Relaxed structures: I-42m Cu2ZnGeSe4(103) on I-42d CuGaSe2(103)

1 cell of Cu2ZnGeSe4(103) on 1 of CuGaSe2(103), with [010] along [010]; the film is strained by +0.6% and +0.1% in the plane and −0.3% along its normal. The learned potential PET-MAD placed the film on the substrate, for up to three pairs of terminations. DFT then relaxed up to 6 Å on each side of the interface, with the rest of the substrate held and the rest of the film rigid, and the same atoms of each slab alone.

The interface (32 Cu, 16 Ga, 8 Ge, 64 Se and 8 Zn atoms), relaxed in r2SCAN+rVV10:
128
Lattice="5.5943 0 0 -2.7971 10.0444 0 0 0 64" pbc="T T F"
Se -1.743 9.321 7.645
Se -1.509 5.571 8.284
Cu 2.649 0.664 8.356
Cu -0.469 7.651 8.752
Ga -0.432 3.937 9.454
Se 4.246 1.71 9.553
Ga 2.873 9.735 9.757
Se 1.408 7.808 10.186
Cu 3.032 5.923 10.399
Se 1.428 4.074 10.957
Cu 2.714 2.082 11.39
Se 1.384 0.133 11.769
Ga 0.028 8.256 12.115
Se -1.431 6.341 12.496
Ga 0 4.428 12.9
Se 4.196 2.483 13.273
Cu 0 0.574 13.669
Se 1.42 8.691 14.053
Cu 2.797 6.765 14.438
Se 1.399 4.856 14.834
Ga 2.797 2.911 15.206
Se 1.377 0.984 15.591
Ga 0 9.101 15.975
Se -1.399 7.157 16.347
Cu 0 5.248 16.743
Se 4.217 3.321 17.128
Cu 0 1.394 17.512
Se 1.399 9.53 17.908
Ga 2.797 7.585 18.281
Se 1.377 5.658 18.665
Ga 2.797 3.731 19.049
Se 1.399 1.786 19.422
Cu 0 9.921 19.818
Se -1.377 7.995 20.202
Cu 0 6.068 20.587
Se 4.196 4.159 20.983
Ga 0 2.214 21.355
Se 4.174 0.287 21.74
Ga 2.797 8.405 22.124
Se 1.399 6.46 22.496
Cu 2.797 4.551 22.892
Se 1.42 2.624 23.277
Cu 2.797 0.697 23.661
Se -1.399 8.832 24.057
Ga 0 6.888 24.43
Se 4.174 4.961 24.814
Ga 0 3.034 25.198
Se 4.196 1.089 25.571
Cu 2.797 9.225 25.967
Se 1.42 7.298 26.349
Cu 2.794 5.372 26.734
Se 1.409 3.455 27.123
Ga 2.808 1.51 27.511
Se -1.417 9.632 27.878
Ga 0.003 7.721 28.267
Se -1.389 5.759 28.641
Cu -0.018 3.829 29.008
Se 4.229 1.911 29.423
Cu 0.064 0.019 29.846
Se 1.419 8.145 30.196
Ga 2.767 6.184 30.529
Se 1.391 4.224 30.915
Ga 2.817 2.24 31.373
Se 1.413 0.378 31.758
Cu 0.012 8.543 32.088
Se -1.413 6.637 32.499
Zn -0.013 4.601 32.913
Se 4.206 2.66 33.284
Cu 0.023 0.756 33.631
Se 1.398 8.903 33.992
Ge 2.725 6.974 34.472
Se 1.428 4.996 34.865
Cu 2.814 3.063 35.18
Se 1.372 1.196 35.553
Zn -0.014 9.278 35.985
Se -1.421 7.271 36.364
Cu -0.013 5.377 36.736
Se 4.223 3.446 37.072
Ge 0.005 1.512 37.507
Se 1.431 9.615 37.949
Cu 2.794 7.679 38.28
Se 1.379 5.79 38.633
Zn 2.808 3.819 39.041
Se 1.375 1.85 39.458
Cu -0.005 10.005 39.814
Se -1.36 8.067 40.141
Ge 0.009 6.132 40.584
Se 4.228 4.204 41.028
Cu -0.003 2.267 41.359
Se 4.176 0.378 41.712
Zn 2.808 8.451 42.119
Se 1.375 6.482 42.536
Cu 2.792 4.593 42.893
Se 1.437 2.655 43.22
Ge 2.807 0.72 43.662
Se -1.366 8.836 44.107
Cu -0.003 6.9 44.437
Se 4.176 5.01 44.791
Zn 0.01 3.039 45.198
Se 4.172 1.071 45.615
Cu 2.792 9.226 45.972
Se 1.437 7.287 46.298
Ge 2.807 5.353 46.741
Se 1.431 3.424 47.185
Cu 2.794 1.488 47.516
Se -1.418 9.643 47.869
Zn 0.01 7.672 48.277
Se -1.422 5.703 48.694
Cu -0.005 3.814 49.05
Se 4.234 1.876 49.377
Ge 2.807 9.985 49.82
Se 1.431 8.057 50.264
Cu 2.794 6.12 50.595
Se 1.379 4.231 50.948
Zn 2.819 2.266 51.365
Se 1.404 0.274 51.763
Cu 0.011 8.416 52.164
Se -1.378 6.492 52.463
Ge 0.01 4.581 52.914
Se 4.313 2.579 53.295
Cu 0.228 0.723 53.814
Se 1.458 8.89 54.026
Zn 2.735 6.733 54.467
Cu 2.439 2.866 54.623
Se 1.237 4.859 54.917
Ge -0.462 9.098 55.364
Se 1.476 1.13 55.828
Se -1.395 7.291 56.355

The strained slab of I-42m Cu2ZnGeSe4(103) alone (16 Cu, 8 Ge, 32 Se and 8 Zn atoms), relaxed in r2SCAN+rVV10:
64
Lattice="5.5943 0 0 -2.7971 10.0444 0 0 0 38.4" pbc="T T F"
Se -1.682 6.508 7.247
Se 4.004 2.619 7.619
Cu -0.107 7.963 7.862
Zn -0.48 4.578 8.238
Cu -0.306 1.309 8.934
Se 1.565 9.059 8.854
Ge 2.714 6.954 9.271
Se 1.469 4.92 9.683
Cu 3.109 3.045 9.769
Se 1.47 1.258 10.399
Zn -0.015 9.241 10.778
Se -1.421 7.239 11.185
Cu 0.011 5.344 11.522
Se 4.218 3.43 11.868
Ge 0.018 1.515 12.314
Se 1.431 9.615 12.758
Cu 2.794 7.679 13.089
Se 1.379 5.79 13.442
Zn 2.808 3.819 13.849
Se 1.375 1.85 14.266
Cu -0.005 10.005 14.623
Se -1.36 8.067 14.95
Ge 0.009 6.132 15.392
Se 4.228 4.204 15.837
Cu -0.003 2.267 16.167
Se 4.176 0.378 16.521
Zn 2.808 8.451 16.928
Se 1.375 6.482 17.345
Cu 2.792 4.593 17.702
Se 1.437 2.655 18.028
Ge 2.807 0.72 18.471
Se -1.366 8.836 18.916
Cu -0.003 6.9 19.246
Se 4.176 5.01 19.599
Zn 0.01 3.039 20.007
Se 4.172 1.071 20.424
Cu 2.792 9.226 20.78
Se 1.437 7.287 21.107
Ge 2.807 5.353 21.55
Se 1.431 3.424 21.994
Cu 2.794 1.488 22.325
Se -1.418 9.643 22.678
Zn 0.01 7.672 23.085
Se -1.422 5.703 23.502
Cu -0.005 3.814 23.859
Se 4.234 1.876 24.186
Ge 2.807 9.985 24.628
Se 1.431 8.057 25.073
Cu 2.794 6.12 25.404
Se 1.379 4.231 25.757
Zn 2.819 2.266 26.174
Se 1.404 0.274 26.572
Cu 0.011 8.416 26.973
Se -1.378 6.492 27.271
Ge 0.01 4.581 27.722
Se 4.313 2.579 28.104
Cu 0.228 0.723 28.623
Se 1.458 8.89 28.835
Zn 2.735 6.733 29.276
Cu 2.439 2.866 29.431
Se 1.237 4.859 29.725
Ge -0.462 9.098 30.172
Se 1.476 1.13 30.636
Se -1.395 7.291 31.163

The interface (32 Cu, 16 Ga, 8 Ge, 64 Se and 8 Zn atoms), relaxed in r2SCAN+rVV10:
128
Lattice="5.5943 0 0 -2.7971 10.0444 0 0 0 64" pbc="T T F"
Se 4.053 0.865 7.609
Se 1.378 7.05 8.452
Ga 2.309 9.265 8.699
Se 1.384 3.21 9.361
Ga 2.435 5.297 9.617
Cu 2.961 1.285 9.663
Se -1.388 9.44 10.176
Cu 0.094 7.519 10.447
Se -1.287 5.599 11.022
Ga 0.019 3.526 11.317
Se 4.153 1.66 11.731
Ga 2.824 9.808 12.121
Se 1.391 7.875 12.468
Cu 2.785 5.951 12.856
Se 1.42 4.018 13.268
Cu 2.797 2.091 13.653
Se 1.399 0.182 14.049
Ga 0 8.282 14.421
Se -1.42 6.355 14.806
Ga 0 4.428 15.19
Se 4.196 2.483 15.563
Cu 0 0.574 15.959
Se 1.42 8.691 16.343
Cu 2.797 6.765 16.727
Se 1.399 4.856 17.124
Ga 2.797 2.911 17.496
Se 1.377 0.984 17.88
Ga 0 9.101 18.265
Se -1.399 7.157 18.637
Cu 0 5.248 19.033
Se 4.217 3.321 19.418
Cu 0 1.394 19.802
Se 1.399 9.53 20.198
Ga 2.797 7.585 20.571
Se 1.377 5.658 20.955
Ga 2.797 3.731 21.339
Se 1.399 1.786 21.712
Cu 0 9.921 22.108
Se -1.377 7.995 22.492
Cu 0 6.068 22.877
Se 4.196 4.159 23.273
Ga 0 2.214 23.645
Se 4.174 0.287 24.029
Ga 2.797 8.405 24.414
Se 1.399 6.46 24.786
Cu 2.797 4.551 25.182
Se 1.42 2.624 25.567
Cu 2.797 0.697 25.951
Se -1.399 8.832 26.347
Ga -0.004 6.888 26.708
Se 4.185 4.956 27.105
Ga 0.013 3.02 27.497
Se 4.2 1.086 27.843
Cu 2.81 9.231 28.269
Se 1.423 7.3 28.635
Cu 2.782 5.354 29.007
Se 1.406 3.447 29.423
Ga 2.88 1.545 29.823
Se -1.395 9.658 30.176
Ga -0.031 7.721 30.514
Se -1.412 5.746 30.91
Cu 0.008 3.838 31.357
Se 4.211 1.939 31.731
Cu 5.569 0.04 32.057
Se 1.428 8.139 32.456
Ge 2.793 6.121 32.883
Se 1.426 4.228 33.242
Cu 2.818 2.329 33.601
Se 1.355 0.464 33.97
Zn -0.068 8.556 34.447
Se -1.413 6.53 34.799
Cu 0.024 4.632 35.109
Se 4.22 2.723 35.498
Ge -0.009 0.791 35.928
Se 1.434 8.879 36.36
Cu 2.79 6.936 36.699
Se 1.366 5.056 37.046
Zn 2.795 3.085 37.471
Se 1.371 1.104 37.873
Cu -0.011 9.259 38.232
Se -1.366 7.321 38.559
Ge 0.003 5.386 39.001
Se 4.222 3.457 39.446
Cu -0.009 1.521 39.776
Se 1.373 9.676 40.13
Zn 2.802 7.705 40.537
Se 1.369 5.736 40.954
Cu 2.786 3.847 41.311
Se 1.431 1.909 41.637
Ge 0.003 10.018 42.08
Se -1.372 8.09 42.525
Cu -0.009 6.153 42.855
Se 4.17 4.264 43.208
Zn 0.005 2.293 43.616
Se 4.166 0.324 44.033
Cu 2.786 8.479 44.389
Se 1.431 6.541 44.716
Ge 2.801 4.606 45.159
Se 1.425 2.678 45.603
Cu 2.788 0.741 45.934
Se -1.424 8.896 46.287
Zn 0.005 6.925 46.694
Se 4.166 4.957 47.111
Cu -0.011 3.068 47.468
Se 4.229 1.129 47.795
Ge 2.801 9.239 48.237
Se 1.425 7.31 48.682
Cu 2.788 5.374 49.013
Se 1.373 3.485 49.366
Zn 2.802 1.513 49.773
Se -1.428 9.589 50.19
Cu -0.011 7.7 50.547
Se -1.366 5.762 50.873
Ge 0.003 3.827 51.316
Se 4.218 1.902 51.749
Cu -2.78 10.042 52.13
Se 1.376 8.144 52.445
Zn 2.763 6.14 52.846
Se 1.464 4.077 53.214
Cu 3.127 2.288 53.856
Se 1.47 0.409 53.973
Ge -0.08 8.425 54.365
Cu -0.307 4.029 54.696
Se -1.243 6.33 54.751
Zn 5.098 0.754 55.413
Cu 2.683 7.429 55.743
Se 4.001 2.724 56.015
Se 1.101 8.861 56.392

The strained slab of I-42m Cu2ZnGeSe4(103) alone (16 Cu, 8 Ge, 32 Se and 8 Zn atoms), relaxed in r2SCAN+rVV10:
64
Lattice="5.5943 0 0 -2.7971 10.0444 0 0 0 38.4" pbc="T T F"
Se 1.384 8.051 7.257
Se 1.472 4.174 7.777
Ge 2.331 6.256 8.259
Se 1.235 0.445 8.663
Cu 2.444 2.434 8.956
Zn -0.053 8.645 9.137
Se -1.339 6.476 9.587
Cu 0.22 4.605 9.763
Se 4.314 2.746 10.28
Ge 0.016 0.743 10.675
Se 1.416 8.881 11.141
Cu 2.804 6.951 11.424
Se 1.394 5.053 11.824
Zn 2.819 3.067 12.223
Se 1.377 1.099 12.64
Cu -0.011 9.259 13
Se -1.366 7.321 13.327
Ge 0.003 5.386 13.77
Se 4.222 3.457 14.214
Cu -0.009 1.521 14.545
Se 1.373 9.676 14.898
Zn 2.802 7.705 15.305
Se 1.369 5.736 15.722
Cu 2.786 3.847 16.079
Se 1.431 1.909 16.406
Ge 0.003 10.018 16.848
Se -1.372 8.09 17.293
Cu -0.009 6.153 17.623
Se 4.17 4.264 17.977
Zn 0.005 2.293 18.384
Se 4.166 0.324 18.801
Cu 2.786 8.479 19.158
Se 1.431 6.541 19.484
Ge 2.801 4.606 19.927
Se 1.425 2.678 20.372
Cu 2.788 0.741 20.702
Se -1.424 8.896 21.055
Zn 0.005 6.925 21.463
Se 4.166 4.957 21.88
Cu -0.011 3.068 22.236
Se 4.229 1.129 22.563
Ge 2.801 9.239 23.006
Se 1.425 7.31 23.45
Cu 2.788 5.374 23.781
Se 1.373 3.485 24.134
Zn 2.802 1.513 24.541
Se -1.428 9.589 24.959
Cu -0.011 7.7 25.315
Se -1.366 5.762 25.642
Ge 0.003 3.827 26.085
Se 4.218 1.902 26.517
Cu -2.78 10.042 26.899
Se 1.376 8.144 27.214
Zn 2.763 6.14 27.614
Se 1.464 4.077 27.982
Cu 3.127 2.288 28.625
Se 1.47 0.409 28.741
Ge -0.08 8.425 29.133
Cu -0.307 4.029 29.464
Se -1.243 6.33 29.519
Zn 5.098 0.754 30.181
Cu 2.683 7.429 30.512
Se 4.001 2.724 30.783
Se 1.101 8.861 31.16

The interface (32 Cu, 16 Ga, 8 Ge, 64 Se and 8 Zn atoms), relaxed in r2SCAN+rVV10:
128
Lattice="5.5943 0 0 -2.7971 10.0444 0 0 0 64" pbc="T T F"
Se -1.743 9.321 7.652
Se -1.509 5.571 8.291
Cu 2.649 0.664 8.363
Cu -0.469 7.651 8.759
Ga -0.432 3.937 9.461
Se 4.246 1.71 9.559
Ga 2.873 9.735 9.763
Se 1.408 7.808 10.192
Cu 3.032 5.923 10.406
Se 1.428 4.074 10.964
Cu 2.714 2.082 11.397
Se 1.384 0.133 11.776
Ga 0.028 8.256 12.122
Se -1.431 6.341 12.503
Ga 0 4.428 12.907
Se 4.196 2.483 13.279
Cu 0 0.574 13.676
Se 1.42 8.691 14.06
Cu 2.797 6.765 14.444
Se 1.399 4.856 14.84
Ga 2.797 2.911 15.213
Se 1.377 0.984 15.597
Ga 0 9.101 15.982
Se -1.399 7.157 16.354
Cu 0 5.248 16.75
Se 4.217 3.321 17.134
Cu 0 1.394 17.519
Se 1.399 9.53 17.915
Ga 2.797 7.585 18.287
Se 1.377 5.658 18.672
Ga 2.797 3.731 19.056
Se 1.399 1.786 19.428
Cu 0 9.921 19.825
Se -1.377 7.995 20.209
Cu 0 6.068 20.593
Se 4.196 4.159 20.989
Ga 0 2.214 21.362
Se 4.174 0.287 21.746
Ga 2.797 8.405 22.131
Se 1.399 6.46 22.503
Cu 2.797 4.551 22.899
Se 1.42 2.624 23.284
Cu 2.797 0.697 23.668
Se -1.399 8.832 24.064
Ga 0 6.888 24.436
Se 4.174 4.961 24.821
Ga 0 3.034 25.205
Se 4.196 1.089 25.578
Cu 2.797 9.225 25.974
Se 1.417 7.304 26.361
Cu 2.78 5.376 26.719
Se 1.405 3.459 27.14
Ga 2.793 1.495 27.514
Se -1.423 9.623 27.889
Ga 0.048 7.738 28.322
Se -1.394 5.769 28.607
Cu -0.033 3.848 29.017
Se 4.219 1.919 29.426
Cu -2.78 10.025 29.853
Se 1.357 8.158 30.306
Ga 2.818 6.295 30.503
Se 1.398 4.246 30.896
Ga 2.738 2.12 31.338
Se 1.438 0.247 31.733
Se -1.336 6.716 32.436
Ge -0.07 4.69 32.855
Se 4.241 2.671 33.254
Cu 0.005 0.681 33.564
Se 1.243 8.949 33.857
Zn 2.704 7.096 34.399
Se 1.354 5.007 34.754
Cu 2.763 3.095 35.09
Se 1.393 1.179 35.467
Ge 0.009 9.305 35.855
Se -1.383 7.374 36.325
Cu -0.029 5.434 36.65
Se 4.144 3.548 36.995
Zn -0.025 1.562 37.427
Se 1.343 9.642 37.836
Cu 2.761 7.767 38.182
Se 1.407 5.829 38.509
Ge 2.776 3.894 38.951
Se 1.401 1.966 39.396
Cu 2.764 0.029 39.726
Se -1.448 8.184 40.08
Zn -0.02 6.213 40.487
Se 4.142 4.244 40.904
Cu -0.036 2.355 41.261
Se 4.204 0.417 41.587
Ge 2.776 8.527 42.03
Se 1.401 6.598 42.474
Cu 2.764 4.662 42.805
Se 1.349 2.772 43.158
Zn 2.777 0.801 43.566
Se -1.453 8.877 43.983
Cu -0.036 6.988 44.34
Se -1.39 5.05 44.666
Ge -0.021 3.115 45.109
Se 4.198 1.186 45.553
Cu 2.764 9.294 45.884
Se 1.349 7.405 46.237
Zn 2.778 5.434 46.644
Se 1.345 3.465 47.062
Cu 2.761 1.576 47.418
Se -1.39 9.682 47.745
Ge -0.021 7.747 48.188
Se -1.396 5.819 48.632
Cu -0.034 3.882 48.962
Se 4.146 1.993 49.316
Zn 5.575 0.022 49.723
Se 1.345 8.098 50.14
Cu 2.761 6.208 50.497
Se 1.407 4.27 50.824
Ge 2.776 2.335 51.266
Se 1.397 0.41 51.699
Cu -0.008 8.55 52.081
Se -1.445 6.653 52.395
Zn -0.059 4.649 52.796
Se 4.237 2.585 53.164
Cu 0.305 0.796 53.806
Se 1.445 8.962 53.923
Ge 2.693 6.933 54.315
Cu 2.466 2.538 54.646
Se 1.53 4.839 54.701
Zn -0.52 9.306 55.363
Cu -0.138 5.937 55.693
Se 1.179 1.233 55.965
Se -1.721 7.369 56.342
